Relaxed structures from a DFT study of the coincidence interface of Cu(111) with two sheets of graphene

They can include metastable forms and reference structures, such as a clean host or a free molecule. Learned potentials proposed many of the starting structures, and made any amorphous part.

A slab (C52Cu50), relaxed in r2SCAN+rVV10 with the first 26 atoms held:
102
Lattice="7.5521 4.3602 0 -7.5521 4.3602 0 0 0 23.8158" pbc="T T F"
C 0 0 17.839
C 0.387 1.342 17.839
C 1.743 1.677 17.839
C -1.936 2.012 17.839
C -0.581 2.348 17.839
C -4.26 2.683 17.839
C -2.905 3.019 17.839
C 2.13 3.019 17.839
C 3.486 3.354 17.839
C -5.228 3.689 17.839
C -0.194 3.689 17.839
C 1.162 4.025 17.839
C 6.197 4.025 17.839
C -2.517 4.36 17.839
C -1.162 4.696 17.839
C 3.873 4.696 17.839
C -4.841 5.031 17.839
C 5.228 5.031 17.839
C -3.486 5.366 17.839
C 1.549 5.366 17.839
C 2.905 5.702 17.839
C -0.775 6.037 17.839
C 0.581 6.373 17.839
C -3.098 6.708 17.839
C -1.743 7.043 17.839
C 0.968 7.714 17.839
Cu 0.812 0.512 4.479
Cu -2.962 2.684 4.485
Cu -0.452 2.691 4.503
Cu 2.069 2.69 4.486
Cu 4.597 2.691 4.487
Cu -4.217 4.87 4.46
Cu -1.697 4.872 4.486
Cu 0.816 4.865 4.509
Cu 3.331 4.86 4.506
Cu 5.847 4.87 4.509
Cu 2.076 7.044 4.479
Cu -0.437 7.052 4.491
Cu -1.713 1.963 6.547
Cu 0.804 1.967 6.524
Cu 3.334 1.966 6.5
Cu -5.477 4.143 6.497
Cu -2.957 4.141 6.499
Cu 7.111 4.148 6.531
Cu -1.687 6.33 6.524
Cu 0.824 6.321 6.53
Cu 3.332 6.31 6.525
Cu -0.446 4.144 6.552
Cu 2.071 4.131 6.551
Cu 4.592 4.137 6.556
Cu 2.068 1.241 8.528
Cu -4.217 3.408 8.53
Cu -2.95 5.601 8.521
Cu -0.452 1.241 8.58
Cu -1.714 3.419 8.59
Cu 0.813 3.406 8.61
Cu 3.332 3.401 8.598
Cu 5.865 3.42 8.594
Cu -0.428 5.605 8.588
Cu 2.077 5.587 8.584
Cu 4.582 5.598 8.61
Cu 0.819 7.777 8.56
Cu -4.212 4.875 10.503
Cu 0.788 0.519 10.589
Cu -0.45 2.691 10.642
Cu 4.612 2.704 10.62
Cu -1.668 4.875 10.6
Cu 0.829 4.856 10.641
Cu 3.333 4.862 10.645
Cu 5.842 4.884 10.642
Cu 2.071 7.027 10.6
Cu -2.972 2.707 10.671
Cu 2.082 2.668 10.672
Cu -0.429 7.056 10.667
Cu -5.403 4.223 12.434
Cu -3.044 5.496 12.453
C 0.067 0.059 14.496
C -0.895 1.065 14.5
C 1.816 1.746 14.529
C -0.505 2.405 14.499
C 0.848 2.745 14.505
C -2.825 3.07 14.54
C -1.471 3.408 14.519
C 3.561 3.418 14.542
C -5.154 3.741 14.511
C 4.917 3.751 14.529
C -3.792 4.074 14.549
C 1.238 4.084 14.499
C 2.592 4.419 14.513
C -1.081 4.748 14.507
C -6.127 4.759 14.488
C 0.269 5.087 14.492
C 5.303 5.09 14.512
C -3.412 5.427 14.542
C -2.047 5.762 14.504
C 2.98 5.757 14.513
C 4.334 6.093 14.521
C 0.652 6.428 14.496
C 2.007 6.755 14.505
C -1.665 7.11 14.516
C -0.313 7.438 14.502
C 3.168 2.081 14.556

A periodic cell (C52Cu84), relaxed in r2SCAN+rVV10 with the first 38 atoms held:
136
Lattice="7.5521 4.3602 0 -7.5521 4.3602 0 0 0 22.0995" pbc="T T T"
Cu -1.072 1.363 1.494
Cu 1.446 1.365 1.495
Cu -4.851 3.545 1.495
Cu -2.331 3.542 1.496
Cu 0.188 3.544 1.5
Cu 2.705 3.545 1.496
Cu 5.219 3.543 1.494
Cu -3.59 5.722 1.495
Cu -1.074 5.722 1.5
Cu 1.443 5.726 1.5
Cu 3.962 5.725 1.494
Cu 0.183 7.905 1.496
C -0.976 0.973 20.338
C 1.734 1.643 20.336
C 3.09 1.979 20.337
C -0.589 2.314 20.332
C 0.766 2.649 20.33
C -2.913 2.985 20.335
C -1.557 3.321 20.33
C 3.477 3.32 20.335
C -5.236 3.655 20.336
C 4.833 3.656 20.338
C -3.881 3.991 20.337
C 1.154 3.991 20.324
C 2.509 4.326 20.33
C -6.204 4.662 20.337
C -1.17 4.662 20.324
C 0.186 4.997 20.321
C 5.22 4.997 20.338
C -3.493 5.333 20.336
C -2.138 5.669 20.33
C 2.897 5.668 20.332
C 4.252 6.003 20.338
C 0.573 6.339 20.324
C 1.929 6.674 20.33
C -1.75 7.01 20.332
C -0.395 7.345 20.33
C -0.008 8.687 20.335
Cu 0.186 0.638 3.529
Cu -3.591 2.817 3.529
Cu -1.073 2.817 3.531
Cu 1.446 2.817 3.531
Cu 3.962 2.817 3.529
Cu -4.849 4.997 3.53
Cu -2.332 4.996 3.531
Cu 0.186 4.997 3.533
Cu 2.704 4.997 3.531
Cu 5.22 4.997 3.528
Cu -1.073 7.178 3.531
Cu 1.444 7.179 3.531
Cu -2.332 2.09 5.577
Cu 0.186 2.091 5.577
Cu 2.704 2.09 5.577
Cu -6.108 4.271 5.577
Cu -3.591 4.27 5.577
Cu -1.073 4.27 5.578
Cu 1.445 4.271 5.578
Cu 3.962 4.27 5.577
Cu 6.479 4.271 5.577
Cu -2.332 6.45 5.577
Cu 0.185 6.451 5.578
Cu 2.703 6.451 5.577
Cu -1.073 1.364 7.63
Cu 1.445 1.364 7.63
Cu -4.849 3.544 7.63
Cu -2.332 3.543 7.63
Cu 0.186 3.544 7.631
Cu 2.704 3.544 7.63
Cu 5.221 3.544 7.63
Cu -3.59 5.724 7.63
Cu -1.073 5.724 7.631
Cu 1.444 5.724 7.631
Cu 3.962 5.724 7.63
Cu 0.185 7.904 7.63
Cu 0.186 0.638 9.683
Cu -3.591 2.817 9.683
Cu -1.073 2.817 9.683
Cu 1.445 2.818 9.684
Cu 3.962 2.817 9.683
Cu -4.849 4.997 9.684
Cu -2.332 4.997 9.684
Cu 0.186 4.997 9.685
Cu 2.703 4.997 9.683
Cu 5.22 4.997 9.682
Cu -1.073 7.177 9.683
Cu 1.444 7.178 9.684
Cu -2.332 2.091 11.728
Cu 0.187 2.091 11.73
Cu 2.704 2.09 11.731
Cu -6.108 4.271 11.731
Cu -3.591 4.27 11.731
Cu -1.073 4.27 11.732
Cu 1.445 4.271 11.732
Cu 3.962 4.27 11.728
Cu 6.48 4.271 11.728
Cu -2.331 6.449 11.73
Cu 0.186 6.451 11.732
Cu 2.702 6.451 11.73
Cu -1.074 1.366 13.76
Cu 1.445 1.365 13.766
Cu -4.851 3.543 13.766
Cu -2.334 3.544 13.764
Cu 0.185 3.545 13.766
Cu 2.705 3.542 13.764
Cu 5.223 3.544 13.76
Cu -3.589 5.723 13.766
Cu -1.072 5.724 13.766
Cu 1.444 5.723 13.766
Cu 3.96 5.722 13.76
Cu 0.187 7.906 13.764
C 0.379 1.307 17.022
C 1.735 1.643 17.018
C -1.944 1.978 17.03
C -0.589 2.314 17.025
C -4.268 2.65 17.022
C -2.912 2.985 17.025
C 2.122 2.985 17.019
C 3.477 3.321 17.025
C -5.236 3.656 17.018
C -0.201 3.655 17.017
C 1.154 3.991 17.017
C 6.188 3.991 17.03
C -2.525 4.326 17.019
C -1.17 4.662 17.017
C 3.865 4.662 17.03
C -4.849 4.997 17.017
C 5.22 4.997 17.034
C -3.494 5.333 17.018
C 1.541 5.333 17.017
C 2.897 5.669 17.025
C -0.783 6.003 17.017
C 0.573 6.339 17.017
C -3.107 6.674 17.022
C -1.751 7.01 17.025
C 0.96 7.68 17.019
C -0.008 8.686 17.025

A periodic cell (C52Cu84), relaxed in r2SCAN+rVV10 with the first 38 atoms held:
136
Lattice="7.5521 4.3602 0 -7.5521 4.3602 0 0 0 22.0995" pbc="T T T"
Cu -1.072 1.363 1.494
Cu 1.446 1.365 1.495
Cu -4.851 3.545 1.495
Cu -2.331 3.542 1.496
Cu 0.188 3.544 1.5
Cu 2.705 3.545 1.496
Cu 5.219 3.543 1.494
Cu -3.59 5.722 1.495
Cu -1.074 5.722 1.5
Cu 1.443 5.726 1.5
Cu 3.962 5.725 1.494
Cu 0.183 7.905 1.496
C -0.976 0.973 20.338
C 1.734 1.643 20.336
C 3.09 1.979 20.337
C -0.589 2.314 20.332
C 0.766 2.649 20.33
C -2.913 2.985 20.335
C -1.557 3.321 20.33
C 3.477 3.32 20.335
C -5.236 3.655 20.336
C 4.833 3.656 20.338
C -3.881 3.991 20.337
C 1.154 3.991 20.324
C 2.509 4.326 20.33
C -6.204 4.662 20.337
C -1.17 4.662 20.324
C 0.186 4.997 20.321
C 5.22 4.997 20.338
C -3.493 5.333 20.336
C -2.138 5.669 20.33
C 2.897 5.668 20.332
C 4.252 6.003 20.338
C 0.573 6.339 20.324
C 1.929 6.674 20.33
C -1.75 7.01 20.332
C -0.395 7.345 20.33
C -0.008 8.687 20.335
Cu 0.186 0.638 3.529
Cu -3.591 2.817 3.529
Cu -1.073 2.817 3.53
Cu 1.446 2.817 3.531
Cu 3.962 2.816 3.529
Cu -4.849 4.997 3.529
Cu -2.332 4.996 3.531
Cu 0.186 4.997 3.533
Cu 2.704 4.997 3.53
Cu 5.22 4.997 3.528
Cu -1.073 7.178 3.53
Cu 1.444 7.178 3.531
Cu -2.332 2.09 5.576
Cu 0.186 2.091 5.577
Cu 2.704 2.09 5.577
Cu -6.108 4.271 5.577
Cu -3.591 4.27 5.577
Cu -1.073 4.27 5.578
Cu 1.445 4.27 5.578
Cu 3.962 4.27 5.576
Cu 6.479 4.271 5.576
Cu -2.332 6.45 5.577
Cu 0.185 6.451 5.578
Cu 2.703 6.451 5.577
Cu -1.073 1.364 7.629
Cu 1.444 1.364 7.63
Cu -4.85 3.544 7.63
Cu -2.332 3.543 7.63
Cu 0.186 3.544 7.63
Cu 2.703 3.544 7.63
Cu 5.221 3.544 7.629
Cu -3.59 5.723 7.63
Cu -1.073 5.724 7.63
Cu 1.444 5.724 7.631
Cu 3.961 5.724 7.629
Cu 0.185 7.904 7.63
Cu 0.186 0.637 9.682
Cu -3.591 2.817 9.683
Cu -1.073 2.817 9.683
Cu 1.445 2.817 9.683
Cu 3.962 2.817 9.683
Cu -4.849 4.997 9.683
Cu -2.332 4.996 9.683
Cu 0.186 4.997 9.684
Cu 2.703 4.997 9.683
Cu 5.22 4.997 9.682
Cu -1.073 7.177 9.683
Cu 1.444 7.177 9.683
Cu -2.333 2.09 11.728
Cu 0.186 2.091 11.729
Cu 2.704 2.09 11.73
Cu -6.108 4.271 11.73
Cu -3.591 4.27 11.73
Cu -1.073 4.27 11.731
Cu 1.444 4.27 11.732
Cu 3.962 4.27 11.728
Cu 6.479 4.27 11.727
Cu -2.331 6.449 11.73
Cu 0.186 6.45 11.731
Cu 2.702 6.451 11.73
Cu -1.074 1.365 13.759
Cu 1.445 1.366 13.765
Cu -4.851 3.544 13.765
Cu -2.334 3.543 13.763
Cu 0.184 3.545 13.766
Cu 2.704 3.542 13.764
Cu 5.223 3.543 13.76
Cu -3.589 5.723 13.766
Cu -1.072 5.724 13.766
Cu 1.444 5.723 13.766
Cu 3.96 5.722 13.761
Cu 0.187 7.906 13.763
C 0.013 0.069 17.034
C 0.401 1.411 17.03
C 1.756 1.747 17.024
C -1.923 2.082 17.036
C -0.567 2.417 17.032
C -4.247 2.753 17.027
C -2.891 3.089 17.03
C 2.143 3.088 17.024
C 3.498 3.424 17.03
C -5.215 3.759 17.024
C -0.18 3.759 17.023
C 1.175 4.095 17.023
C 6.209 4.094 17.038
C -2.504 4.43 17.024
C -1.149 4.765 17.023
C 3.886 4.766 17.035
C -4.828 5.101 17.023
C 5.242 5.101 17.041
C -3.473 5.436 17.023
C 1.562 5.436 17.022
C 2.918 5.772 17.029
C -0.762 6.107 17.024
C 0.594 6.442 17.024
C -3.086 6.778 17.028
C -1.73 7.113 17.032
C 0.981 7.784 17.026

A periodic cell (C52Cu83), relaxed in r2SCAN+rVV10 with the first 38 atoms held:
135
Lattice="7.5521 4.3602 0 -7.5521 4.3602 0 0 0 22.0995" pbc="T T T"
Cu -1.072 1.363 1.494
Cu 1.446 1.365 1.495
Cu -4.851 3.545 1.495
Cu -2.331 3.542 1.496
Cu 0.188 3.544 1.5
Cu 2.705 3.545 1.496
Cu 5.219 3.543 1.494
Cu -3.59 5.722 1.495
Cu -1.074 5.722 1.5
Cu 1.443 5.726 1.5
Cu 3.962 5.725 1.494
Cu 0.183 7.905 1.496
C -0.976 0.973 20.338
C 1.734 1.643 20.336
C 3.09 1.979 20.337
C -0.589 2.314 20.332
C 0.766 2.649 20.33
C -2.913 2.985 20.335
C -1.557 3.321 20.33
C 3.477 3.32 20.335
C -5.236 3.655 20.336
C 4.833 3.656 20.338
C -3.881 3.991 20.337
C 1.154 3.991 20.324
C 2.509 4.326 20.33
C -6.204 4.662 20.337
C -1.17 4.662 20.324
C 0.186 4.997 20.321
C 5.22 4.997 20.338
C -3.493 5.333 20.336
C -2.138 5.669 20.33
C 2.897 5.668 20.332
C 4.252 6.003 20.338
C 0.573 6.339 20.324
C 1.929 6.674 20.33
C -1.75 7.01 20.332
C -0.395 7.345 20.33
C -0.008 8.687 20.335
Cu 0.188 0.639 3.532
Cu -3.59 2.818 3.534
Cu -1.072 2.817 3.534
Cu 1.446 2.819 3.534
Cu 3.964 2.819 3.533
Cu -4.847 5 3.532
Cu -2.331 4.998 3.534
Cu 0.187 4.998 3.536
Cu 2.705 4.999 3.536
Cu 5.222 4.999 3.533
Cu -1.071 7.179 3.533
Cu 1.446 7.179 3.535
Cu -2.33 2.093 5.586
Cu 0.188 2.092 5.583
Cu 2.706 2.095 5.582
Cu -6.103 4.274 5.582
Cu -3.588 4.274 5.584
Cu -1.072 4.273 5.583
Cu 1.447 4.273 5.585
Cu 3.965 4.274 5.586
Cu 6.483 4.273 5.583
Cu -2.328 6.455 5.582
Cu 0.19 6.452 5.583
Cu 2.706 6.453 5.587
Cu -1.07 1.366 7.641
Cu 1.449 1.368 7.636
Cu -4.843 3.548 7.642
Cu -2.33 3.548 7.642
Cu 0.187 3.546 7.637
Cu 2.707 3.55 7.642
Cu 5.226 3.55 7.641
Cu -3.586 5.731 7.636
Cu -1.069 5.728 7.637
Cu 1.45 5.726 7.643
Cu 3.966 5.728 7.647
Cu 0.193 7.907 7.636
Cu 0.193 0.638 9.691
Cu -3.585 2.82 9.705
Cu -1.076 2.818 9.695
Cu 1.445 2.824 9.692
Cu 3.968 2.832 9.695
Cu -4.84 5.007 9.692
Cu -2.33 5.006 9.692
Cu 0.189 4.997 9.693
Cu 2.71 5.004 9.706
Cu 5.224 5.004 9.704
Cu -1.062 7.183 9.692
Cu 1.458 7.178 9.696
Cu 0.188 2.096 11.731
Cu 2.712 2.102 11.731
Cu -6.097 4.274 11.732
Cu -3.585 4.268 11.744
Cu -1.071 4.273 11.733
Cu 1.459 4.281 11.745
Cu 6.479 4.282 11.741
Cu -2.326 6.461 11.731
Cu 0.198 6.455 11.733
Cu -2.347 2.085 11.78
Cu 3.968 4.302 11.781
Cu 2.731 6.445 11.784
Cu -1.052 1.372 13.75
Cu 5.238 3.539 13.75
Cu 1.452 1.373 13.774
Cu 2.704 3.539 13.753
Cu -4.85 3.564 13.756
Cu -2.321 3.564 13.754
Cu 0.189 3.551 13.77
Cu -3.582 5.734 13.77
Cu -1.065 5.731 13.776
Cu 1.438 5.729 13.757
Cu 0.197 7.912 13.768
C 0.351 1.326 17.008
C 1.706 1.662 17.009
C -1.972 1.998 16.974
C -0.617 2.333 16.998
C -4.297 2.669 16.964
C -2.941 3.005 16.968
C 2.093 3.004 17.001
C 3.449 3.34 16.993
C -5.265 3.675 16.988
C -0.23 3.675 17.001
C 1.125 4.01 16.999
C 6.16 4.01 17.002
C -2.553 4.346 16.991
C 7.516 4.345 17.01
C -1.198 4.681 17.002
C 3.836 4.682 16.973
C -4.877 5.017 17
C 5.192 5.016 16.979
C -3.522 5.352 17
C 1.513 5.352 16.984
C 2.868 5.688 16.967
C -0.811 6.023 17.008
C 0.544 6.358 17
C -3.135 6.693 17.005
C -1.78 7.029 17.01
C 0.931 7.7 17.002

A periodic cell (C52Cu83), relaxed in r2SCAN+rVV10 with the first 38 atoms held:
135
Lattice="7.5521 4.3602 0 -7.5521 4.3602 0 0 0 22.0995" pbc="T T T"
Cu -1.072 1.363 1.494
Cu 1.446 1.365 1.495
Cu -4.851 3.545 1.495
Cu -2.331 3.542 1.496
Cu 0.188 3.544 1.5
Cu 2.705 3.545 1.496
Cu 5.219 3.543 1.494
Cu -3.59 5.722 1.495
Cu -1.074 5.722 1.5
Cu 1.443 5.726 1.5
Cu 3.962 5.725 1.494
Cu 0.183 7.905 1.496
C -0.976 0.973 20.338
C 1.734 1.643 20.336
C 3.09 1.979 20.337
C -0.589 2.314 20.332
C 0.766 2.649 20.33
C -2.913 2.985 20.335
C -1.557 3.321 20.33
C 3.477 3.32 20.335
C -5.236 3.655 20.336
C 4.833 3.656 20.338
C -3.881 3.991 20.337
C 1.154 3.991 20.324
C 2.509 4.326 20.33
C -6.204 4.662 20.337
C -1.17 4.662 20.324
C 0.186 4.997 20.321
C 5.22 4.997 20.338
C -3.493 5.333 20.336
C -2.138 5.669 20.33
C 2.897 5.668 20.332
C 4.252 6.003 20.338
C 0.573 6.339 20.324
C 1.929 6.674 20.33
C -1.75 7.01 20.332
C -0.395 7.345 20.33
C -0.008 8.687 20.335
Cu 0.187 0.638 3.53
Cu -3.592 2.817 3.534
Cu -1.074 2.816 3.531
Cu 1.445 2.818 3.532
Cu 3.963 2.818 3.53
Cu -4.849 4.997 3.532
Cu -2.333 4.996 3.531
Cu 0.186 4.998 3.535
Cu 2.704 4.998 3.535
Cu 5.22 4.998 3.53
Cu -1.073 7.177 3.531
Cu 1.444 7.179 3.535
Cu -2.332 2.09 5.583
Cu 0.186 2.091 5.576
Cu 2.704 2.093 5.577
Cu -6.107 4.273 5.584
Cu -3.592 4.272 5.584
Cu -1.075 4.27 5.578
Cu 1.444 4.272 5.585
Cu 3.964 4.271 5.583
Cu 6.481 4.271 5.577
Cu -2.331 6.451 5.576
Cu 0.185 6.45 5.585
Cu 2.703 6.451 5.587
Cu -1.069 1.361 7.632
Cu 1.447 1.371 7.633
Cu -4.849 3.544 7.642
Cu -2.335 3.543 7.633
Cu 0.181 3.544 7.633
Cu 2.704 3.549 7.634
Cu 5.227 3.543 7.632
Cu -3.592 5.73 7.633
Cu -1.077 5.72 7.633
Cu 1.445 5.726 7.643
Cu 3.961 5.725 7.641
Cu 0.189 7.904 7.634
Cu 0.195 0.634 9.685
Cu -3.606 2.81 9.704
Cu -1.081 2.814 9.685
Cu 1.445 2.829 9.686
Cu 3.963 2.828 9.685
Cu -4.849 4.996 9.685
Cu -2.34 4.993 9.686
Cu 0.188 5 9.687
Cu 2.703 5.017 9.705
Cu 5.219 5 9.684
Cu -1.064 7.173 9.686
Cu 1.46 7.17 9.706
Cu -2.359 2.093 11.72
Cu 0.187 2.094 11.724
Cu 2.704 2.091 11.726
Cu -3.605 4.248 11.723
Cu -6.094 4.25 11.723
Cu -1.072 4.273 11.727
Cu 1.459 4.296 11.724
Cu 3.949 4.294 11.72
Cu 6.479 4.273 11.723
Cu -2.331 6.451 11.724
Cu 0.213 6.453 11.724
Cu -1.083 1.374 13.743
Cu 1.442 1.359 13.749
Cu -4.851 3.519 13.715
Cu -2.34 3.543 13.745
Cu 5.212 3.549 13.744
Cu 2.704 3.551 13.747
Cu 1.467 5.74 13.716
Cu 3.935 5.739 13.707
Cu 0.192 7.906 13.745
Cu 0.194 3.551 13.75
Cu -3.588 5.715 13.75
Cu -1.065 5.733 13.751
C 0.032 0.076 17.021
C 0.419 1.417 17.017
C 1.774 1.753 17.009
C -1.904 2.088 17.019
C -0.549 2.424 17.016
C -4.228 2.76 17.015
C -2.873 3.095 17.014
C 2.162 3.095 17.008
C 3.517 3.431 17.015
C -5.196 3.765 17.012
C -0.162 3.765 17.007
C 1.194 4.101 17.008
C 6.228 4.101 17.024
C -2.486 4.436 17.007
C -1.13 4.772 17.007
C 3.904 4.772 17.021
C -4.81 5.107 17.008
C 5.26 5.107 17.025
C -3.454 5.443 17.006
C 1.581 5.443 17.01
C 2.937 5.778 17.017
C -0.743 6.113 17.009
C 0.613 6.449 17.012
C -3.067 6.784 17.013
C -1.711 7.12 17.018
C 1 7.79 17.015

A periodic cell (C52Cu85), relaxed in r2SCAN+rVV10 with the first 38 atoms held:
137
Lattice="7.5521 4.3602 0 -7.5521 4.3602 0 0 0 22.0995" pbc="T T T"
Cu -1.072 1.363 1.494
Cu 1.446 1.365 1.495
Cu -4.851 3.545 1.495
Cu -2.331 3.542 1.496
Cu 0.188 3.544 1.5
Cu 2.705 3.545 1.496
Cu 5.219 3.543 1.494
Cu -3.59 5.722 1.495
Cu -1.074 5.722 1.5
Cu 1.443 5.726 1.5
Cu 3.962 5.725 1.494
Cu 0.183 7.905 1.496
C -0.976 0.973 20.338
C 1.734 1.643 20.336
C 3.09 1.979 20.337
C -0.589 2.314 20.332
C 0.766 2.649 20.33
C -2.913 2.985 20.335
C -1.557 3.321 20.33
C 3.477 3.32 20.335
C -5.236 3.655 20.336
C 4.833 3.656 20.338
C -3.881 3.991 20.337
C 1.154 3.991 20.324
C 2.509 4.326 20.33
C -6.204 4.662 20.337
C -1.17 4.662 20.324
C 0.186 4.997 20.321
C 5.22 4.997 20.338
C -3.493 5.333 20.336
C -2.138 5.669 20.33
C 2.897 5.668 20.332
C 4.252 6.003 20.338
C 0.573 6.339 20.324
C 1.929 6.674 20.33
C -1.75 7.01 20.332
C -0.395 7.345 20.33
C -0.008 8.687 20.335
Cu 0.185 0.637 3.514
Cu -3.591 2.818 3.514
Cu -1.073 2.817 3.514
Cu 1.444 2.817 3.515
Cu 3.961 2.818 3.514
Cu -4.85 4.998 3.514
Cu -2.333 4.998 3.515
Cu 0.185 4.998 3.516
Cu 2.703 4.999 3.514
Cu 5.22 4.998 3.512
Cu -1.075 7.178 3.514
Cu 1.444 7.179 3.515
Cu -2.331 2.091 5.547
Cu 0.184 2.088 5.549
Cu 2.7 2.091 5.548
Cu -6.108 4.271 5.548
Cu -3.591 4.273 5.548
Cu -1.075 4.271 5.544
Cu 1.443 4.272 5.544
Cu 3.96 4.274 5.546
Cu 6.476 4.27 5.546
Cu -2.336 6.454 5.549
Cu 0.184 6.453 5.544
Cu 2.705 6.454 5.549
Cu -1.076 1.358 7.59
Cu 1.443 1.359 7.591
Cu -4.846 3.55 7.592
Cu -2.333 3.546 7.584
Cu 0.183 3.542 7.577
Cu 2.699 3.547 7.583
Cu 5.212 3.55 7.59
Cu -3.599 5.729 7.591
Cu -1.079 5.727 7.577
Cu 1.445 5.728 7.577
Cu 3.966 5.729 7.591
Cu 0.183 7.904 7.584
Cu 0.183 0.625 9.637
Cu -3.582 2.826 9.638
Cu -1.074 2.81 9.615
Cu 1.439 2.811 9.616
Cu 3.945 2.827 9.634
Cu -2.342 5.005 9.615
Cu 0.183 5 9.597
Cu 2.706 5.007 9.616
Cu -1.085 7.182 9.614
Cu 1.45 7.183 9.616
Cu -4.852 5 9.654
Cu 5.217 4.999 9.652
Cu -1.08 4.271 11.614
Cu 1.444 4.272 11.617
Cu -2.357 6.465 11.647
Cu 0.182 6.458 11.615
Cu -2.321 2.1 11.686
Cu 0.182 2.073 11.652
Cu 2.684 2.1 11.689
Cu -6.11 4.258 11.69
Cu -3.581 4.283 11.69
Cu 3.944 4.284 11.685
Cu 6.474 4.257 11.686
Cu 2.716 6.464 11.655
Cu 0.182 3.507 13.61
Cu 1.474 5.746 13.615
Cu -1.119 5.752 13.6
Cu -1.074 1.349 13.712
Cu 1.436 1.348 13.719
Cu -4.836 3.553 13.719
Cu -2.314 3.56 13.724
Cu 2.68 3.558 13.722
Cu 5.197 3.555 13.71
Cu -3.611 5.74 13.718
Cu 3.972 5.741 13.711
Cu 0.181 7.884 13.723
Cu 0.152 5.008 15.4
C 0.337 1.277 17.108
C 1.692 1.612 17.103
C -1.988 1.948 17.112
C -0.634 2.277 17.147
C -4.31 2.62 17.11
C 2.084 2.95 17.144
C -2.955 2.955 17.112
C 3.435 3.29 17.111
C -5.278 3.626 17.105
C 6.146 3.962 17.112
C -2.574 4.295 17.143
C 3.824 4.632 17.113
C -4.891 4.967 17.079
C 5.178 4.967 17.094
C -3.537 5.303 17.103
C -3.15 6.645 17.108
C -1.798 6.985 17.148
C 0.92 7.657 17.146
C -0.051 8.657 17.111
C -0.247 3.617 17.223
C 1.117 3.954 17.225
C -1.221 4.629 17.224
C 1.508 5.304 17.225
C 2.861 5.639 17.15
C -0.832 5.98 17.223
C 0.533 6.318 17.226

A periodic cell (C52Cu85), relaxed in r2SCAN+rVV10 with the first 38 atoms held:
137
Lattice="7.5521 4.3602 0 -7.5521 4.3602 0 0 0 22.0995" pbc="T T T"
Cu -1.072 1.363 1.494
Cu 1.446 1.365 1.495
Cu -4.851 3.545 1.495
Cu -2.331 3.542 1.496
Cu 0.188 3.544 1.5
Cu 2.705 3.545 1.496
Cu 5.219 3.543 1.494
Cu -3.59 5.722 1.495
Cu -1.074 5.722 1.5
Cu 1.443 5.726 1.5
Cu 3.962 5.725 1.494
Cu 0.183 7.905 1.496
C -0.976 0.973 20.338
C 1.734 1.643 20.336
C 3.09 1.979 20.337
C -0.589 2.314 20.332
C 0.766 2.649 20.33
C -2.913 2.985 20.335
C -1.557 3.321 20.33
C 3.477 3.32 20.335
C -5.236 3.655 20.336
C 4.833 3.656 20.338
C -3.881 3.991 20.337
C 1.154 3.991 20.324
C 2.509 4.326 20.33
C -6.204 4.662 20.337
C -1.17 4.662 20.324
C 0.186 4.997 20.321
C 5.22 4.997 20.338
C -3.493 5.333 20.336
C -2.138 5.669 20.33
C 2.897 5.668 20.332
C 4.252 6.003 20.338
C 0.573 6.339 20.324
C 1.929 6.674 20.33
C -1.75 7.01 20.332
C -0.395 7.345 20.33
C -0.008 8.687 20.335
Cu 0.184 0.64 3.512
Cu -3.593 2.821 3.512
Cu -1.075 2.82 3.511
Cu 1.444 2.821 3.513
Cu 3.961 2.819 3.512
Cu -4.852 5.001 3.513
Cu -2.335 4.999 3.513
Cu 0.185 5 3.516
Cu 2.703 5.001 3.514
Cu 5.22 4.999 3.511
Cu -1.075 7.179 3.514
Cu 1.442 7.181 3.514
Cu -2.335 2.096 5.54
Cu 0.183 2.096 5.541
Cu 2.7 2.099 5.545
Cu -6.114 4.276 5.545
Cu -3.597 4.278 5.546
Cu -1.076 4.277 5.541
Cu 1.446 4.278 5.547
Cu 3.962 4.275 5.544
Cu 6.476 4.273 5.546
Cu -2.336 6.454 5.545
Cu 0.184 6.455 5.546
Cu 2.701 6.459 5.545
Cu -1.078 1.368 7.573
Cu 1.437 1.374 7.579
Cu 5.216 3.544 7.588
Cu -4.861 3.556 7.587
Cu -2.34 3.554 7.572
Cu 0.185 3.555 7.573
Cu 2.706 3.555 7.588
Cu -3.602 5.737 7.587
Cu -1.077 5.731 7.581
Cu 1.447 5.737 7.588
Cu 3.96 5.733 7.579
Cu 0.182 7.905 7.589
Cu 0.177 0.639 9.612
Cu -3.603 2.834 9.608
Cu -1.078 2.828 9.59
Cu 1.445 2.835 9.611
Cu -4.871 5.017 9.629
Cu -2.347 5.012 9.608
Cu 0.191 5.013 9.61
Cu 2.712 5.017 9.632
Cu 5.218 4.997 9.61
Cu -1.078 7.173 9.635
Cu 3.956 2.827 9.65
Cu 1.439 7.188 9.651
Cu -2.342 2.1 11.603
Cu 0.181 2.101 11.61
Cu -3.624 4.299 11.635
Cu -1.079 4.289 11.602
Cu 1.462 4.298 11.643
Cu 6.473 4.261 11.65
Cu 2.681 2.114 11.684
Cu -6.132 4.291 11.685
Cu 3.972 4.29 11.684
Cu -2.34 6.445 11.686
Cu 0.181 6.447 11.689
Cu 2.711 6.475 11.685
Cu -1.084 1.34 13.605
Cu -2.389 3.585 13.574
Cu 0.222 3.586 13.588
Cu 1.415 1.393 13.721
Cu 5.22 3.537 13.712
Cu -4.876 3.574 13.712
Cu 2.714 3.571 13.711
Cu -3.619 5.745 13.711
Cu -1.081 5.708 13.724
Cu 1.458 5.747 13.715
Cu 3.975 5.751 13.718
Cu 0.173 7.901 13.716
Cu -1.101 2.889 15.357
C -4.329 2.626 17.135
C 2.065 2.96 17.138
C 3.419 3.295 17.101
C -5.296 3.631 17.107
C 6.129 3.966 17.136
C 3.805 4.637 17.117
C -4.908 4.972 17.119
C -3.554 5.31 17.139
C 1.484 5.309 17.108
C 2.839 5.644 17.108
C -0.841 5.982 17.136
C 0.514 6.314 17.102
C -3.166 6.651 17.11
C -1.811 6.986 17.113
C 0.901 7.654 17.093
C -0.066 8.658 17.146
C 0.329 1.273 17.206
C 1.678 1.617 17.151
C -2.011 1.949 17.242
C -2.98 2.964 17.22
C -0.254 3.637 17.24
C 1.104 3.969 17.167
C -2.59 4.308 17.215
C -1.232 4.646 17.217
C 5.158 4.966 17.169
C -0.642 2.281 17.28
